Relaxed point defects in SbNaCs2Cl6 (Fm-3m)

Each is one defect in a periodic cell, named by the atoms that it adds and removes. Nearby atoms may have rearranged, and its site needn't be the most stable one. Unless it was free, the lattice is the bulk crystal's, which may come from another functional.

One Cl vacancy (Cl29Cs10Na5Sb5, charge +1), relaxed in r2SCAN+rVV10:
49
Lattice="0 10.6741 0 -10.6741 5.337 -5.337 -5.337 5.337 10.6741" pbc="T T T"
Cl -10.57 16.012 -2.754
Cl -5.604 5.335 -2.699
Cl -10.66 10.671 -2.577
Cs -7.991 8.139 -2.483
Cs -7.989 13.208 -2.485
Cl -2.692 5.329 -0.127
Sb -5.328 5.337 -0.029
Na -0.021 5.335 0.007
Cl -10.701 8.036 0.032
Cl -5.245 7.982 -0.011
Na -5.373 10.673 0.013
Cl -2.268 10.67 0.022
Cl -10.696 13.31 0.026
Cl -5.251 13.366 -0.008
Na -10.638 16.011 -0.014
Cl -7.958 5.337 0.108
Sb -10.745 10.673 0.065
Cl -8.061 10.667 0.204
Cl -5.267 5.333 2.577
Cs -13.372 13.461 2.553
Cs -13.37 18.553 2.555
Cs -2.636 2.715 2.672
Cs -8.006 7.97 2.69
Cs -2.636 7.953 2.672
Cl -11.042 10.672 2.71
Cl -5.176 10.672 2.667
Cs -8 13.372 2.688
Cl -10.751 16.003 2.73
Cl -7.951 10.677 5.244
Na -5.386 5.335 5.31
Cl -2.668 5.338 5.254
Cl -10.87 7.986 5.343
Cl -5.32 8.034 5.302
Sb -15.853 10.672 5.317
Na -10.566 10.68 5.336
Sb -5.291 10.672 5.287
Cl -2.667 10.668 5.285
Cl -15.988 13.269 5.321
Cl -5.314 13.31 5.301
Sb -10.749 16.009 5.348
Cl -8.081 16.005 5.306
Cl -15.982 18.746 5.327
Cl -10.876 13.359 5.355
Cl -13.352 16.01 5.405
Cs -8.006 8.04 7.919
Cl -5.31 10.671 7.941
Cs -8.005 13.305 7.922
Cl -10.613 16.014 8.016
Cl -5.361 5.333 8.052

One Cl vacancy (Cl29Cs10Na5Sb5, charge -1), loosely relaxed in r2SCAN+rVV10:
49
Lattice="0 10.6741 0 -10.6741 5.337 -5.337 -5.337 5.337 10.6741" pbc="T T T"
Cl -5.485 10.677 -2.734
Cl -5.701 5.331 -2.644
Cs -8.02 8.056 -2.617
Cl -10.569 10.67 -2.627
Cs -8.021 13.289 -2.616
Cl -10.293 16.012 -2.644
Sb -5.407 5.336 0.015
Cl -2.684 5.336 -0.047
Cl -10.733 8.035 -0.009
Cl -5.454 7.958 0.022
Sb -10.766 10.673 -0.018
Na -5.459 10.672 0.001
Cl -2.916 10.662 0.043
Cl -10.722 13.311 -0.016
Cl -5.451 13.385 0.027
Na -10.716 16.011 -0.033
Cl -8.115 10.665 0.145
Cl -7.981 5.334 0.24
Cs -2.485 2.477 2.425
Cs -2.488 8.182 2.429
Cl -5.326 5.335 2.613
Cs -13.375 13.422 2.57
Cs -13.373 18.597 2.571
Cs -8.068 8.002 2.739
Cl -10.97 10.675 2.654
Cl -5.523 10.671 2.731
Cs -8.066 13.342 2.739
Cl -10.696 16.006 2.672
Cl -2.651 5.343 5.031
Cl -2.763 10.665 5.185
Cl -13.261 16.01 5.246
Na -5.327 5.337 5.311
Cl -10.797 7.979 5.295
Cl -5.439 8.041 5.335
Sb -15.321 10.677 5.332
Sb -5.462 10.673 5.319
Cl -5.426 13.306 5.33
Cl -15.669 13.378 5.349
Cl -10.803 13.363 5.304
Na -15.994 16.014 5.334
Sb -10.716 16.008 5.338
Na -10.93 10.671 5.364
Cl -8.088 10.68 5.354
Cl -15.663 18.649 5.352
Cl -8.008 16.003 5.469
Cl -4.916 5.335 7.943
Cl -5.354 10.675 7.977
Cs -7.74 7.747 8.284
Cs -7.741 13.588 8.277

One Cs vacancy (Cl30Cs9Na5Sb5, charge -1), relaxed in r2SCAN+rVV10:
49
Lattice="0 10.6741 0 -10.6741 5.337 -5.337 -5.337 5.337 10.6741" pbc="T T T"
Na -10.625 10.622 -5.299
Cs -8.008 13.345 -2.684
Cl -10.771 15.885 -2.727
Cl -10.769 10.799 -2.615
Na -5.383 10.626 -0.052
Na -10.628 16.062 -0.053
Sb -5.313 5.308 0
Cl -2.678 5.308 0.021
Cl -2.659 10.634 -0.025
Sb -10.68 10.704 0.017
Cl -7.947 5.197 0.087
Cl -5.251 7.946 0.112
Cl -10.772 8.068 0.093
Cl -13.325 10.718 0.057
Cl -8.054 10.81 0.105
Cl -10.737 13.337 0.062
Cl -5.255 13.35 0.05
Cl -5.265 5.28 2.645
Cs -8.011 8.012 2.597
Cs -13.36 18.686 2.643
Cs -2.599 2.663 2.657
Cs -2.68 7.998 2.679
Cl -10.692 10.713 2.65
Cl -5.318 10.686 2.693
Cs -13.34 13.349 2.72
Cs -7.99 13.351 2.676
Cl -10.656 16.04 2.671
Cl -10.622 8.002 5.249
Cl -13.401 10.546 5.226
Cl -10.567 13.405 5.24
Cl -13.293 16.137 5.21
Na -5.334 5.338 5.324
Cl -5.334 8.036 5.33
Cl -7.973 10.666 5.3
Sb -5.338 10.676 5.328
Cl -5.343 13.309 5.328
Sb -10.664 16.04 5.305
Cl -8.021 16.062 5.26
Na -10.714 10.728 5.373
Cl -2.701 10.675 5.355
Cl -10.577 16.142 7.937
Cl -5.419 5.276 8.011
Cs -7.995 7.994 7.977
Cl -10.567 10.545 8.047
Cl -5.361 10.683 7.966
Cs -8.074 13.334 8.008
Cl -5.437 7.942 10.544
Cl -5.409 13.345 10.612
Sb -5.36 15.98 10.655

One Sb vacancy (Cl30Cs10Na5Sb4, charge -3), relaxed in r2SCAN+rVV10:
49
Lattice="0 10.6741 0 -10.6741 5.337 -5.337 -5.337 5.337 10.6741" pbc="T T T"
Cl -10.672 8.098 -5.336
Na -10.672 10.674 -5.337
Cl -10.673 13.247 -5.335
Cs -8.232 7.762 -2.9
Cs -8.229 13.57 -2.898
Cl -5.331 5.338 -2.596
Cl -10.635 10.669 -2.589
Cl -10.668 16.002 -2.57
Sb -5.351 5.336 0.015
Cl -2.744 5.332 0.038
Cl -5.411 7.963 0.021
Cl -13.269 10.675 -0.014
Sb -10.658 10.671 0.018
Cl -8.014 10.671 0.038
Na -5.327 10.674 -0.036
Cl -2.762 10.668 0.005
Cl -5.412 13.382 0.019
Na -10.711 16.009 -0.005
Cl -7.998 5.334 0.086
Cl -10.645 8.043 0.074
Cl -10.644 13.299 0.075
Cs -2.435 2.426 2.441
Cs -2.435 8.232 2.444
Cl -5.352 5.333 2.657
Cs -8.004 8.005 2.67
Cl -10.599 10.668 2.663
Cl -5.411 10.671 2.677
Cs -8.005 13.338 2.669
Cl -10.66 16.011 2.682
Cs -13.572 13.102 2.898
Cs -13.574 18.907 2.896
Na -5.298 5.334 5.343
Cl -10.594 7.961 5.316
Cl -5.37 8.044 5.271
Cl -13.248 10.665 5.335
Cl -7.996 10.675 5.301
Sb -5.353 10.672 5.322
Cl -5.365 13.299 5.264
Cl -10.603 13.379 5.316
Cl -13.264 16.008 5.299
Sb -10.658 16.007 5.324
Cl -8.011 16.006 5.252
Na -10.683 10.67 5.376
Cl -2.741 10.67 5.355
Cl -5.339 5.331 7.908
Cl -5.377 10.673 7.929
Cl -10.68 16.008 7.935
Cs -7.777 7.763 8.239
Cs -7.778 13.574 8.239

One interstitial Cl atom (Cl31Cs10Na5Sb5, charge +1), relaxed in r2SCAN+rVV10:
51
Lattice="0 10.6741 0 -10.6741 5.337 -5.337 -5.337 5.337 10.6741" pbc="T T T"
Cl -10.682 16.133 -2.738
Cl -10.645 10.568 -2.62
Cs -8.134 13.282 -2.447
Cs -8.023 8.091 -2.251
Cl -10.785 13.349 -0.083
Cl -5.247 13.394 -0.125
Sb -0.073 0.109 0
Cl -0.548 2.595 0.015
Cl -7.998 5.322 -0.003
Sb -5.293 5.365 -0.019
Cl -2.707 5.398 0.049
Cl -2.528 10.503 0.035
Sb -10.75 10.703 0.034
Na -5.336 10.708 -0.047
Na -10.707 16.061 -0.007
Cl -5.287 8.014 0.089
Cl -8.068 10.745 0.111
Cl -10.714 8.072 0.214
Cs -13.443 13.445 2.275
Cs -13.6 18.671 2.426
Cs -7.967 8.026 2.518
Cs -7.951 13.386 2.501
Cl -5.365 5.275 2.594
Cs -2.601 7.966 2.632
Cl -10.797 10.865 2.648
Cs -2.753 2.735 2.743
Cl -5.322 10.805 2.653
Cl -10.727 15.849 2.733
Cl -5.227 8.091 5.067
Cl -8.001 10.339 5.173
Sb -5.386 10.679 5.242
Cl -2.7 5.294 5.296
Na -5.492 5.385 5.3
Cl -12.752 9.811 5.34
Cl -2.747 10.819 5.251
Na -10.484 11.032 5.32
Cl -5.674 13.359 5.339
Sb -10.712 15.938 5.311
Na -15.907 15.968 5.324
Cl -8.182 16.554 5.262
Cl -11.575 18.443 5.297
Cl -13.378 12.053 5.354
Cl -9.973 13.594 5.369
Cl -13.227 15.286 5.356
Cl -15.905 18.687 5.352
Cl -5.368 10.559 7.937
Cl -10.637 15.92 7.927
Cl -5.48 5.49 8.016
Cs -8.097 8.091 7.971
Cl -10.614 10.82 7.99
Cs -7.87 13.303 8.17

One interstitial Cl atom (Cl31Cs10Na5Sb5, charge -1), relaxed in r2SCAN+rVV10:
51
Lattice="0 10.6741 0 -10.6741 5.337 -5.337 -5.337 5.337 10.6741" pbc="T T T"
Cl -7.045 10.763 -2.923
Cs -8.118 13.795 -2.685
Cl -5.316 5.361 -2.641
Cs -8.172 7.742 -2.597
Cl -10.769 10.531 -2.614
Cl -10.754 16.121 -2.632
Na -5.506 10.716 -0.648
Cl -10.611 13.309 -0.156
Cl -5.295 8.009 -0.058
Sb -5.282 5.387 0.008
Cl -2.665 5.392 -0.017
Sb -10.701 10.678 0.02
Sb -0.128 10.72 0.022
Cl -5.337 13.396 -0.01
Cl -7.956 5.404 0.059
Cl -10.803 8.038 0.131
Cl -0.085 8.08 0.118
Na -10.696 16.01 0.138
Cl -8.112 10.534 0.337
Cl -2.664 10.714 0.297
Cl -5.176 5.403 2.609
Cs -8.033 13.34 2.576
Cs -13.341 13.403 2.632
Cs -13.365 18.797 2.636
Cs -2.7 2.699 2.665
Cs -8.11 7.902 2.736
Cs -2.69 8.015 2.675
Cl -5.33 10.661 2.658
Cl -10.827 10.837 2.651
Cl -10.618 15.849 2.747
Cl -13.3 16.127 4.684
Cl -8.03 15.835 4.889
Sb -5.339 10.698 5.218
Cl -8.011 10.796 5.177
Cl -5.209 13.326 5.234
Cl -5.422 8.053 5.306
Cl -2.726 10.596 5.268
Cl -13.421 10.723 5.303
Na -10.723 10.714 5.327
Na -5.446 5.357 5.354
Cl -2.691 5.451 5.355
Cl -10.626 8.026 5.423
Na -15.845 16.059 5.361
Sb -10.737 16.027 5.639
Cl -10.83 13.415 5.653
Cl -5.353 10.759 7.921
Cs -7.873 13.149 7.904
Cl -9.252 16.103 7.865
Cs -7.885 8.367 7.952
Cl -5.455 5.298 8.08
Cl -5.41 8.016 10.62

One interstitial Cs atom (Cl30Cs11Na5Sb5, charge +1), loosely relaxed in r2SCAN+rVV10:
51
Lattice="0 10.6741 0 -10.6741 5.337 -5.337 -5.337 5.337 10.6741" pbc="T T T"
Na -10.654 10.736 -5.318
Cs -7.855 8.047 -2.806
Cl -10.354 5.785 -2.7
Cs -7.639 13.192 -2.668
Cl -5.211 5.362 -2.604
Cl -10.235 10.482 -2.609
Cs -11.59 13.454 -2.647
Cl -7.87 5.02 -0.189
Cl -5.867 7.924 -0.085
Sb -5.374 5.299 -0.001
Na -5.289 10.66 0.044
Cl -5.074 13.37 -0.049
Na -10.62 16.072 0.014
Cl -10.712 8.079 0.094
Sb -10.602 10.684 0.059
Cl -8.068 10.672 0.207
Cl -2.629 5.841 0.415
Cl -2.622 10.253 0.353
Cl -10.41 13.332 0.354
Cs -13.386 13.426 2.533
Cl -5.728 5.106 2.642
Cl -10.772 10.635 2.649
Cs -2.625 2.728 2.684
Cs -4.274 8.021 2.71
Cl -5.606 11.007 2.743
Cl -10.61 16.037 2.721
Cs -13.196 18.642 2.651
Cs -8.231 8.028 2.781
Cs -8.08 13.343 2.824
Cl -2.657 5.732 4.95
Cl -2.652 10.382 5.033
Cl -13.389 11.068 5.182
Cl -13.259 15.874 5.244
Cl -15.386 18.797 5.213
Sb -15.917 10.798 5.299
Cl -10.632 13.402 5.302
Sb -10.636 15.961 5.348
Na -5.309 5.347 5.354
Cl -10.661 8.032 5.376
Na -10.67 10.696 5.365
Sb -5.363 10.775 5.41
Cl -8.023 15.899 5.426
Cl -7.926 10.945 5.507
Cl -5.061 13.329 5.464
Cl -5.746 8.077 5.58
Cs -8.098 7.975 8.002
Cl -5.259 10.788 7.989
Cl -10.592 15.903 8.024
Cl -5.349 5.365 8.066
Cs -7.918 13.383 8.155
Cl -5.606 8.017 10.51

One interstitial Na atom (Cl30Cs10Na6Sb5, charge +1), relaxed in r2SCAN+rVV10:
51
Lattice="0 10.6741 0 -10.6741 5.337 -5.337 -5.337 5.337 10.6741" pbc="T T T"
Cl -10.663 7.96 -5.323
Cl -10.603 15.932 -2.721
Cl -5.415 5.272 -2.625
Cs -7.98 7.993 -2.638
Cl -10.516 10.839 -2.629
Cs -7.964 13.361 -2.05
Cl -10.675 8.033 -0.191
Cl -5.292 7.959 -0.058
Sb -0.03 0.03 -0.012
Cl -2.691 5.347 -0.007
Na -0.024 5.303 -0.011
Sb -5.315 5.365 0.036
Sb -10.675 10.669 -0.007
Na -5.327 10.654 0.004
Cl -2.613 10.666 -0.004
Na -10.673 16.005 -0.013
Cl -7.975 5.395 0.145
Cl -8.039 10.628 0.158
Cl -10.674 13.306 0.188
Cl -5.291 13.353 0.155
Cs -13.387 18.657 2.043
Cs -2.671 2.662 2.604
Cl -5.302 5.445 2.634
Cl -10.832 10.502 2.619
Cs -13.368 13.344 2.629
Cs -8.034 8 2.675
Cs -2.647 8.003 2.652
Cl -5.384 10.554 2.692
Cs -8.005 13.336 2.725
Cl -10.743 16.079 2.713
Cl -2.642 5.375 5.165
Cl -2.699 10.605 5.185
Cl -5.387 13.322 5.174
Na -5.352 5.348 5.319
Cl -13.348 10.65 5.335
Sb -5.359 10.636 5.291
Na -10.636 10.702 5.333
Cl -7.982 10.654 5.343
Cl -10.689 13.377 5.316
Cl -13.339 16.032 5.329
Sb -10.646 15.973 5.337
Cl -8.066 16.01 5.334
Na -13.345 18.68 5.337
Cl -10.698 7.984 5.386
Cl -5.385 8.042 5.387
Cl -5.265 10.733 7.947
Cl -5.329 5.324 8.02
Cs -8.029 8.029 8.018
Cs -7.988 13.311 7.987
Cl -10.685 16.022 7.984
Cl -5.315 13.352 10.615

One interstitial Sb atom (Cl30Cs10Na5Sb6, charge +3), loosely relaxed in r2SCAN+rVV10:
51
Lattice="0 10.6741 0 -10.6741 5.337 -5.337 -5.337 5.337 10.6741" pbc="T T T"
Na -10.673 10.846 -5.271
Cl -10.127 13.559 -4.828
Cl -5.438 5.34 -2.661
Cs -7.757 8.134 -2.714
Cl -10.047 5.554 -2.58
Cl -11.189 11.031 -2.582
Cs -7.505 13.141 -2.569
Sb -11.489 14.28 -2.552
Cl -10.268 13.624 -0.357
Cl -10.898 8.249 -0.237
Cl -8.158 10.555 -0.19
Sb -5.352 5.238 -0.023
Cl -2.695 5.491 -0.009
Cl -5.532 7.878 -0.011
Sb -10.743 10.715 0.029
Cl -5.146 13.25 -0.02
Cl -7.905 5.28 0.059
Na -5.353 10.571 0.114
Na -10.508 16.307 0.202
Cl -13.398 10.847 0.34
Cl -2.435 10.163 0.936
Cs -13.359 13.7 2.549
Cs -2.766 2.778 2.582
Cl -5.585 4.913 2.638
Cl -10.49 10.523 2.605
Cs -8.108 7.869 2.71
Cs -8.075 13.255 2.673
Cs -13.301 18.732 2.741
Cl -5.73 10.556 2.805
Cl -10.842 16.092 2.752
Cs -3.868 7.54 2.865
Cl -2.273 10.28 4.491
Cl -13.417 11.053 4.773
Sb -15.853 10.934 5.133
Na -10.683 10.671 5.303
Cl -5.205 13.216 5.303
Cl -10.664 13.366 5.258
Cl -8.086 15.907 5.265
Na -5.408 5.245 5.387
Cl -10.629 7.992 5.351
Sb -5.38 10.67 5.396
Sb -10.652 15.985 5.404
Cl -7.808 10.788 5.536
Cl -13.337 15.971 5.527
Cl -5.637 7.995 5.661
Cs -8.157 8.11 7.988
Cl -5.262 10.919 8.009
Cl -5.748 5.176 8.146
Cs -8.152 13.242 8.069
Cl -10.409 15.924 8.053
Cl -5.48 8.068 10.397

Cl in place of one Cs atom (Cl31Cs9Na5Sb5, charge -2), loosely relaxed in r2SCAN+rVV10:
50
Lattice="0 10.6741 0 -10.6741 5.337 -5.337 -5.337 5.337 10.6741" pbc="T T T"
Na -10.64 10.657 -5.28
Sb -10.609 5.56 -4.907
Cl -10.211 7.211 -2.976
Cs -7.708 13.073 -2.696
Cl -10.52 14.725 -2.746
Cl -5.276 5.095 -2.586
Cl -10.842 10.894 -2.547
Na -10.534 16.344 -0.668
Cl -2.72 5.21 0.001
Sb -5.346 5.339 0.016
Cl -5.172 7.976 -0.035
Na -5.27 10.664 -0.018
Cl -8.038 10.759 0.021
Sb -10.673 10.773 0.076
Cl -7.984 5.329 0.189
Cl -13.331 10.799 0.154
Cl -5.394 13.387 0.179
Cl -10.681 13.345 0.298
Cl -10.88 8.113 0.387
Cl -2.597 10.919 0.555
Cs -2.82 7.942 2.646
Cs -8.078 8.058 2.576
Cl -5.302 5.437 2.673
Cl -5.581 10.577 2.669
Cl -10.578 10.765 2.73
Cs -13.272 13.35 2.723
Cs -8.004 13.376 2.662
Cl -10.752 16.021 2.725
Cs -2.776 2.92 2.801
Cs -13.503 18.84 2.775
Cl -2.647 10.727 5.086
Cl -8.014 16.171 5.063
Cl -10.654 8.017 5.211
Cl -5.408 13.357 5.205
Cl -13.352 10.654 5.339
Sb -5.289 10.699 5.301
Cl -10.436 13.424 5.277
Sb -10.635 16.043 5.26
Cl -13.266 16.058 5.288
Cl -5.255 8.085 5.394
Na -10.692 10.759 5.436
Na -5.354 5.374 5.47
Cl -7.931 10.638 5.466
Cs -7.95 7.967 7.891
Cl -5.155 10.803 7.877
Cs -7.956 13.364 8.012
Cl -10.314 16.119 8.013
Cl -5.555 5.249 8.075
Cl -5.367 8.04 9.983
Cl -5.491 13.328 10.372

Cl in place of one Na atom (Cl31Cs10Na4Sb5, charge +2), relaxed in r2SCAN+rVV10:
50
Lattice="0 10.6741 0 -10.6741 5.337 -5.337 -5.337 5.337 10.6741" pbc="T T T"
Cs -8.081 8.072 -2.67
Cl -10.694 10.654 -2.703
Cs -8.084 13.243 -2.646
Cl -10.658 16.029 -2.646
Cl -5.322 5.317 -2.423
Sb -10.818 10.67 -0.058
Cl -2.307 10.708 -0.061
Cl -7.781 5.311 -0.004
Sb -5.332 5.333 -0.008
Cl -2.883 5.352 -0.004
Cl -5.357 7.701 -0.013
Cl -8.357 10.639 0.029
Cl -5.33 10.666 0.044
Cl -10.714 13.336 0.024
Cl -5.317 13.637 0.017
Cl -10.776 8.01 0.054
Na -10.778 16.01 0.058
Cl -5.345 5.347 2.411
Cs -2.575 2.604 2.649
Cs -8.141 8.113 2.642
Cs -2.575 8.095 2.624
Cl -10.843 10.681 2.607
Cl -5.424 10.672 2.64
Cs -8.138 13.221 2.643
Cs -13.327 13.295 2.644
Cs -13.319 18.725 2.709
Cl -10.633 16.004 2.873
Cl -2.862 5.389 4.977
Na -10.618 10.673 5.244
Sb -5.4 10.677 5.229
Cl -8.021 15.98 5.249
Cl -5.449 8.109 5.273
Cl -2.843 10.655 5.273
Cl -5.407 13.244 5.273
Cl -15.904 13.334 5.261
Na -15.897 16.006 5.269
Cl -15.97 18.68 5.291
Na -5.381 5.336 5.424
Cl -10.551 7.914 5.406
Sb -15.857 10.673 5.381
Cl -7.967 10.704 5.439
Cl -10.589 13.422 5.405
Cl -13.173 16.027 5.38
Sb -10.605 16.004 5.444
Cl -13.144 10.62 5.671
Cl -5.354 10.677 7.767
Cs -7.881 7.882 8.02
Cs -7.884 13.474 8.026
Cl -10.592 16.006 8.041
Cl -5.136 5.328 8.06

Cl in place of one Na atom (Cl31Cs10Na4Sb5, charge +4), loosely relaxed in r2SCAN+rVV10:
50
Lattice="0 10.6741 0 -10.6741 5.337 -5.337 -5.337 5.337 10.6741" pbc="T T T"
Cs -7.98 7.985 -2.813
Cs -7.989 13.332 -2.817
Cl -10.693 16.022 -2.632
Cl -10.865 10.643 -2.485
Cl -5.342 5.306 -2.406
Cl -8.401 10.634 -0.054
Sb -10.766 10.66 -0.054
Cl -2.447 10.687 -0.096
Cl -10.775 13.099 -0.064
Cl -0.018 2.665 0
Cl -7.796 5.308 0.044
Sb -5.35 5.3 0.016
Cl -2.912 5.302 0.021
Cl -5.382 7.663 0.031
Cl -0.039 8.013 -0.011
Cl -10.845 8.221 -0.034
Cl -13.166 10.7 -0.004
Cl -5.385 13.614 0.027
Na -10.767 16.004 0.029
Cl -5.629 10.629 0.17
Cl -10.758 10.676 2.388
Cs -2.691 2.486 2.512
Cl -5.318 5.301 2.464
Cs -2.681 8.179 2.502
Cs -8.05 7.963 2.728
Cs -8.054 13.348 2.727
Cl -10.602 15.998 2.673
Cl -5.509 10.658 2.809
Cs -13.338 13.356 2.831
Cs -13.347 18.666 2.833
Cl -2.874 10.668 5.246
Na -15.95 16.019 5.247
Cl -10.58 7.941 5.33
Cl -5.355 8.147 5.329
Sb -15.959 10.68 5.348
Na -10.612 10.66 5.33
Sb -5.379 10.666 5.281
Cl -5.355 13.184 5.323
Cl -10.583 13.377 5.327
Cl -13.249 16.01 5.346
Cl -8 15.992 5.283
Na -5.348 5.328 5.406
Cl -13.216 10.655 5.389
Cl -7.885 10.675 5.422
Sb -10.631 15.997 5.364
Cl -5.336 10.668 7.738
Cl -10.696 15.995 7.877
Cs -7.989 7.839 8.012
Cs -7.993 13.503 8.022
Cl -5.175 5.348 8.062

Cl in place of one Na atom (Cl31Cs10Na4Sb5, charge -2), loosely relaxed in r2SCAN+rVV10:
50
Lattice="0 10.6741 0 -10.6741 5.337 -5.337 -5.337 5.337 10.6741" pbc="T T T"
Cl -10.642 7.976 -5.27
Cl -10.6 13.369 -5.272
Na -10.665 10.672 -5.245
Cl -10.615 16.004 -2.718
Cs -7.851 8.054 -2.619
Cl -10.753 10.676 -2.627
Cs -7.831 13.277 -2.606
Cl -7.997 5.324 -0.154
Cl -10.71 8.03 -0.075
Cl -8.307 10.675 -0.089
Cl -10.727 13.311 -0.071
Na -10.681 16.009 -0.097
Sb -5.333 5.343 -0.009
Cl -5.344 7.857 -0.035
Sb -10.759 10.672 -0.03
Cl -5.34 10.682 0.01
Cl -5.307 13.504 0.003
Cl -2.676 5.355 0.137
Cl -2.365 10.659 0.061
Cs -7.934 8.074 2.492
Cs -7.927 13.275 2.493
Cl -10.647 16.003 2.478
Cs -2.823 2.607 2.603
Cs -2.834 8.067 2.598
Cl -10.596 10.672 2.632
Cl -5.474 5.354 2.659
Cs -13.336 13.343 2.667
Cs -13.335 18.673 2.667
Cl -5.392 10.666 2.971
Na -5.424 5.338 5.343
Cl -2.855 5.321 5.344
Cl -10.608 7.971 5.293
Cl -13.148 10.692 5.329
Na -10.576 10.665 5.323
Cl -2.696 10.678 5.302
Cl -10.586 13.364 5.3
Sb -10.641 16.002 5.253
Cl -8.045 16.013 5.304
Cl -5.396 8.033 5.387
Sb -15.922 10.67 5.359
Cl -7.956 10.666 5.365
Sb -5.36 10.673 5.424
Cl -5.41 13.315 5.367
Cl -13.308 15.993 5.381
Cl -10.606 16.006 7.708
Cl -5.394 5.332 8.036
Cl -10.524 10.661 8.007
Cs -8.06 7.938 8.164
Cl -5.348 10.677 8.196
Cs -8.06 13.4 8.152

Cl in place of one Na atom (Cl31Cs10Na4Sb5, charge +1, atomic moments summing to 0.9 μB), relaxed in r2SCAN+rVV10:
50
Lattice="0 10.6741 0 -10.6741 5.337 -5.337 -5.337 5.337 10.6741" pbc="T T T"
Cl -10.664 13.361 -5.326
Cs -8.019 8.116 -2.712
Cl -10.659 10.641 -2.677
Cs -8.021 13.19 -2.683
Cl -10.717 16.043 -2.682
Cl -5.237 5.285 -2.45
Cl -7.791 5.309 -0.1
Sb -10.802 10.67 -0.05
Cl -2.324 10.733 -0.124
Sb -5.334 5.327 -0.015
Cl -5.347 7.729 -0.039
Cl -10.768 8.025 -0.001
Cl -10.682 13.321 -0.043
Cl -5.322 13.604 0.023
Na -10.737 16.009 -0.031
Cl -2.875 5.339 0.065
Cl -8.333 10.631 0.054
Cl -5.31 10.608 0.064
Cl -5.428 5.36 2.424
Cl -10.862 10.682 2.612
Cs -13.318 13.369 2.642
Cl -10.548 16.01 2.601
Cs -2.653 2.561 2.695
Cs -8.115 8.122 2.661
Cs -2.66 8.16 2.654
Cs -8.127 13.222 2.661
Cs -13.317 18.654 2.699
Cl -5.48 10.709 2.916
Cl -2.832 5.406 4.945
Cl -7.99 15.96 5.218
Cl -10.568 7.954 5.344
Cl -5.438 8.067 5.333
Na -10.635 10.67 5.269
Cl -15.896 13.317 5.312
Cl -10.652 13.386 5.328
Cl -13.228 16.041 5.295
Sb -10.607 16.006 5.292
Na -5.362 5.338 5.4
Cl -2.789 10.642 5.372
Sb -15.869 10.676 5.36
Sb -5.401 10.681 5.405
Cl -5.346 13.286 5.393
Na -15.939 16.006 5.354
Cl -8.002 10.733 5.505
Cl -13.175 10.602 5.7
Cl -10.566 16 7.79
Cs -7.902 7.884 7.99
Cs -7.901 13.48 8.011
Cl -5.076 5.338 8.056
Cl -5.434 10.664 8.054

Cl in place of one Na atom (Cl31Cs10Na4Sb5, charge +3, atomic moments summing to 0.8 μB), relaxed in r2SCAN+rVV10:
50
Lattice="0 10.6741 0 -10.6741 5.337 -5.337 -5.337 5.337 10.6741" pbc="T T T"
Sb -10.637 5.333 -5.317
Cs -8.005 8.027 -2.782
Cs -8.015 13.285 -2.773
Cl -10.677 16.02 -2.655
Cl -10.755 10.642 -2.547
Cl -5.354 5.299 -2.426
Cl -13.242 10.716 -0.113
Cl -2.475 10.677 -0.058
Cl -0.009 2.649 -0.002
Cl -7.803 5.306 0.031
Sb -5.352 5.311 0.006
Cl -2.912 5.315 0.001
Cl -5.378 7.682 -0.004
Cl -0.027 8.013 0.003
Cl -10.844 8.152 0.02
Cl -8.329 10.638 0.018
Cl -5.593 10.642 -0.008
Sb -10.764 10.665 -0.031
Cl -10.768 13.181 -0.007
Cl -5.368 13.613 0.016
Na -10.763 15.999 -0.007
Cl -5.333 5.319 2.453
Cl -10.845 10.679 2.479
Cs -2.683 2.497 2.591
Cs -2.684 8.168 2.583
Cs -8.05 8.044 2.708
Cs -8.049 13.275 2.706
Cs -13.385 13.353 2.749
Cl -10.6 15.998 2.651
Cs -13.391 18.661 2.764
Cl -5.493 10.666 2.861
Cl -8.015 15.992 5.202
Cl -10.611 7.922 5.285
Cl -5.35 8.086 5.34
Na -10.639 10.66 5.278
Sb -5.384 10.665 5.35
Cl -2.824 10.657 5.297
Cl -5.344 13.242 5.35
Cl -10.612 13.399 5.275
Na -15.952 16.008 5.318
Cl -13.22 16.005 5.339
Sb -10.615 15.998 5.291
Na -5.336 5.324 5.39
Cl -13.248 10.646 5.473
Cl -7.95 10.68 5.491
Cl -10.589 15.996 7.774
Cl -5.356 10.661 7.918
Cs -7.935 7.863 8
Cs -7.937 13.468 8.006
Cl -5.22 5.331 8.058

Cl in place of one Na atom (Cl31Cs10Na4Sb5, charge -1, atomic moments summing to 0.8 μB), relaxed in r2SCAN+rVV10:
50
Lattice="0 10.6741 0 -10.6741 5.337 -5.337 -5.337 5.337 10.6741" pbc="T T T"
Cl -10.65 7.975 -5.277
Cl -10.605 13.368 -5.277
Na -10.672 10.67 -5.25
Cs -7.94 8.051 -2.704
Cs -7.926 13.28 -2.696
Cl -10.574 16.003 -2.714
Cl -10.793 10.674 -2.63
Cl -7.934 5.324 -0.152
Cl -10.705 8.031 -0.069
Cl -8.324 10.672 -0.111
Cl -10.719 13.314 -0.064
Na -10.668 16.012 -0.092
Sb -5.332 5.343 -0.008
Cl -5.345 7.892 -0.023
Sb -10.78 10.672 -0.026
Cl -5.336 10.686 0.003
Cl -5.319 13.468 0.006
Cl -2.734 5.358 0.132
Cl -2.346 10.654 0.078
Cl -10.603 16.001 2.482
Cl -5.472 5.357 2.597
Cs -8.021 8.066 2.59
Cl -10.62 10.67 2.634
Cs -8.016 13.279 2.589
Cs -2.731 2.608 2.689
Cs -2.738 8.063 2.69
Cs -13.337 13.34 2.668
Cs -13.336 18.676 2.667
Cl -5.402 10.664 2.989
Sb -10.647 16.004 5.23
Na -5.42 5.338 5.332
Cl -2.85 5.32 5.304
Cl -10.617 7.973 5.3
Na -10.581 10.67 5.33
Cl -2.69 10.679 5.327
Cl -10.588 13.366 5.302
Cl -8.042 16.018 5.262
Cl -5.385 8.033 5.379
Sb -15.901 10.67 5.354
Cl -13.153 10.697 5.368
Cl -7.957 10.662 5.409
Sb -5.351 10.673 5.444
Cl -5.406 13.315 5.361
Cl -13.312 15.991 5.354
Cl -10.594 16.002 7.686
Cl -5.37 5.332 8.033
Cs -7.979 7.941 8.072
Cl -10.531 10.661 8.065
Cs -7.977 13.396 8.066
Cl -5.391 10.677 8.19
